Relaxed crystal structures

Ag2MgSnS4 (P-42m), relaxed in r2SCAN:
{"group": "P-42m", "cell": {"a": 5.65, "c": 5.98}, "sites": [["Ag", "2e", 0.5, 0, 0], ["Mg", "1b", 0.5, 0.5, 0.5], ["Sn", "1c", 0, 0, 0.5], ["S", "4n", 0.2471, 0.2471, 0.2653]]}
